Relaxed surfaces of Au2Be3 (Cmcm)

Miller indices refer to the conventional cell with roughly a = 12.9 Å, b = 4.4 Å, c = 4.1 Å. A slab's termination, or an adsorbate's site, needn't be the most stable one. Unless it was free, the lattice is the bulk crystal's, which may come from another functional.

A (010) slab (20 Au and 30 Be atoms), relaxed in r2SCAN:
50
Lattice="4.1637 0 0 0 12.862 0 0 0 23.8116" pbc="T T F"
Be 1.041 2.599 7.274
Au 1.041 5.008 7.343
Au 1.041 7.854 7.343
Be 1.041 10.263 7.274
Be 1.041 0 7.363
Au 3.123 1.409 7.482
Au 3.123 11.453 7.482
Be 3.123 3.763 7.64
Be 3.123 9.099 7.64
Be 3.123 6.431 7.693
Be 1.041 3.788 9.408
Be 1.041 6.431 9.358
Be 1.041 9.074 9.408
Au 1.041 1.407 9.526
Au 1.041 11.455 9.526
Au 3.123 5.018 9.802
Au 3.123 7.844 9.802
Be 3.123 0 9.977
Be 3.123 2.632 9.952
Be 3.123 10.23 9.952
Be 1.041 0 11.623
Be 1.041 2.629 11.632
Be 1.041 10.233 11.632
Au 1.041 5.021 11.741
Au 1.041 7.841 11.741
Au 3.123 1.41 12.07
Au 3.123 11.452 12.07
Be 3.123 3.802 12.18
Be 3.123 6.431 12.189
Be 3.123 9.06 12.18
Be 1.041 6.431 13.835
Be 1.041 3.799 13.859
Be 1.041 9.063 13.859
Au 1.041 1.413 14.01
Au 1.041 11.449 14.01
Au 3.123 5.024 14.285
Au 3.123 7.838 14.285
Be 3.123 2.643 14.403
Be 3.123 10.219 14.403
Be 3.123 0 14.454
Be 1.041 0 16.119
Be 1.041 2.668 16.172
Be 1.041 10.194 16.172
Au 1.041 5.022 16.33
Au 1.041 7.84 16.33
Be 3.123 6.431 16.449
Au 3.123 1.423 16.469
Be 3.123 3.832 16.537
Be 3.123 9.03 16.537
Au 3.123 11.439 16.469

A (110) slab (12 Au and 18 Be atoms), relaxed in r2SCAN with the first 10 atoms held:
30
Lattice="4.1637 0 0 0 6.8101 0 0 0 26.088" pbc="T T F"
Be 3.123 0.457 11.341
Au 1.041 5.802 11.416
Be 1.041 3.501 12.036
Be 3.123 4.783 12.256
Au 3.123 2.482 12.876
Be 1.041 1.017 12.951
Be 1.041 5.313 13.777
Au 3.123 6.633 13.802
Au 1.041 3.125 14.721
Be 3.123 4.445 14.747
Be 3.123 5.845 7.263
Au 1.041 4.667 7.459
Be 1.041 0.129 7.705
Be 3.123 3.474 7.94
Be 1.041 2.349 8.028
Au 3.123 1.142 8.356
Au 3.123 5.242 9.638
Be 1.041 3.94 9.689
Au 1.041 1.641 10.416
Be 3.123 2.955 10.475
Au 1.041 0.462 15.641
Be 3.123 1.913 15.559
Be 1.041 4.981 16.249
Be 3.123 6.262 16.412
Au 3.123 3.926 17.101
Be 1.041 2.462 17.208
Au 3.123 1.292 18.012
Be 1.041 0.127 18.127
Au 1.041 4.791 18.797
Be 3.123 5.876 18.779

A (001) slab (12 Au and 18 Be atoms), relaxed in r2SCAN:
30
Lattice="4.4809 0 0 2.2404 6.431 0 0 0 24.6292" pbc="T T F"
Au 3.574 1.433 7.068
Be 1.466 2.621 7.097
Be 3.707 3.81 7.097
Au 5.815 4.998 7.068
Be 1.503 0 7.202
Be 3.261 0 9.089
Au 1.096 1.414 9.219
Be 3.186 2.641 9.164
Be 5.427 3.79 9.164
Au 3.336 5.017 9.219
Au 3.551 1.41 11.226
Au 5.792 5.021 11.226
Be 1.424 0 11.324
Be 1.453 2.626 11.317
Be 3.693 3.805 11.317
Be 3.057 0 13.306
Be 3.028 2.626 13.312
Be 5.268 3.805 13.312
Au 0.93 1.41 13.404
Au 3.17 5.021 13.404
Au 3.385 1.414 15.41
Au 5.626 5.017 15.41
Be 1.22 0 15.54
Be 1.295 2.641 15.465
Be 3.535 3.79 15.465
Be 2.977 0 17.427
Be 3.015 2.621 17.533
Be 5.255 3.81 17.533
Au 0.907 1.433 17.562
Au 3.147 4.998 17.562
